Relaxed point defects in Na2MgAg3Te4 (P-3m1)

Each is one defect in a periodic cell, named by the atoms that it adds and removes. Nearby atoms may have rearranged, and its site needn't be the most stable one. Unless it was free, the lattice is the bulk crystal's, which may come from another functional.

One Na vacancy (Ag18Mg6Na11Te24), relaxed in r2SCAN:
59
Lattice="4.511 -7.8133 7.8918 -9.0221 0 7.8918 -4.511 -7.8133 -7.8918" pbc="T T T"
Ag -6.727 -9.09 -3.104
Ag -2.291 -9.098 -3.13
Ag -4.552 -5.295 -3.084
Te -4.505 -10.423 -1.924
Te -6.802 -6.533 -1.909
Te -2.252 -6.521 -1.915
Na -6.793 -11.681 -0.011
Na -2.256 -11.72 0
Na -13.509 -7.814 0.002
Na -4.535 -7.813 -0.002
Na -6.796 -3.95 0.02
Na -2.256 -3.907 0
Te -0.006 -13.017 1.924
Te -11.242 -9.094 1.909
Te -6.783 -9.093 1.908
Te -2.251 -9.114 1.919
Te -4.504 -5.193 1.911
Te -2.259 -1.292 1.915
Te -4.528 -13.011 2.069
Te -9.023 -5.248 2.07
Te 0.019 -5.187 2.057
Mg -9.011 -10.405 2.997
Mg -0.012 -10.426 3.016
Mg -4.509 -2.599 3.007
Ag -2.22 -14.342 3.13
Ag -4.548 -10.345 3.093
Ag -11.317 -6.536 3.104
Ag -6.721 -6.538 3.095
Ag -2.285 -6.528 3.095
Ag 0.041 -2.518 3.084
Ag -8.985 -13.095 4.799
Ag -6.708 -9.082 4.767
Ag -2.302 -9.082 4.79
Ag 2.285 -9.099 4.796
Ag -4.511 -5.2 4.786
Ag -6.812 -1.276 4.797
Mg -4.522 -13.035 4.895
Mg -9.024 -5.215 4.885
Mg 0.012 -5.2 4.875
Te -9.005 -10.429 5.823
Te -0.019 -10.44 5.834
Te -4.51 -2.565 5.822
Te -6.75 -14.347 5.984
Te -4.509 -10.43 5.974
Te -6.759 -6.493 5.972
Te -2.248 -6.48 5.965
Te 2.251 -6.513 5.973
Te -9.029 -2.62 5.981
Na -6.74 -11.759 7.903
Na -9.008 -7.816 7.893
Na -4.511 -7.813 7.892
Na -0.014 -7.811 7.89
Na -6.738 -3.863 7.872
Te -6.774 -9.147 9.819
Te -2.263 -9.134 9.812
Te -4.513 -5.196 9.81
Ag -4.512 -10.427 10.997
Ag -6.72 -6.545 10.993
Ag -2.314 -6.545 11.016
